Relaxed crystal structures

SrSn3O4 (P-62c), relaxed in HSE06:
{"group": "P-62c", "cell": {"a": 7.506, "c": 5.978}, "sites": [["Sr", "2c", "1/3", "2/3", 0.25], ["Sn", "6h", 0.343, 0.1622, 0.25], ["O", "2d", "2/3", "1/3", 0.25], ["O", "6g", 0.3894, 0, 0]]}

BaGe3O4 (P-62c), relaxed in HSE06:
{"group": "P-62c", "cell": {"a": 7.436, "c": 5.695}, "sites": [["Ba", "2c", "1/3", "2/3", 0.25], ["Ge", "6h", 0.3539, 0.1566, 0.25], ["O", "2d", "2/3", "1/3", 0.25], ["O", "6g", 0.3713, 0, 0]]}

RaSn3O4 (P-62c), relaxed in HSE06:
{"group": "P-62c", "cell": {"a": 7.837, "c": 6.131}, "sites": [["Ra", "2c", "1/3", "2/3", 0.25], ["Sn", "6h", 0.3499, 0.1605, 0.25], ["O", "2d", "2/3", "1/3", 0.25], ["O", "6g", 0.3793, 0, 0]]}

BaPb3O4 (P-62c), relaxed in HSE06:
{"group": "P-62c", "cell": {"a": 7.932, "c": 6.247}, "sites": [["Ba", "2c", "1/3", "2/3", 0.25], ["Pb", "6h", 0.3481, 0.1632, 0.25], ["O", "2d", "2/3", "1/3", 0.25], ["O", "6g", 0.3959, 0, 0]]}

RaPb3O4 (P-62c), relaxed in HSE06:
{"group": "P-62c", "cell": {"a": 8.042, "c": 6.311}, "sites": [["Ra", "2c", "1/3", "2/3", 0.25], ["Pb", "6h", 0.3504, 0.1629, 0.25], ["O", "2d", "2/3", "1/3", 0.25], ["O", "6g", 0.3915, 0, 0]]}
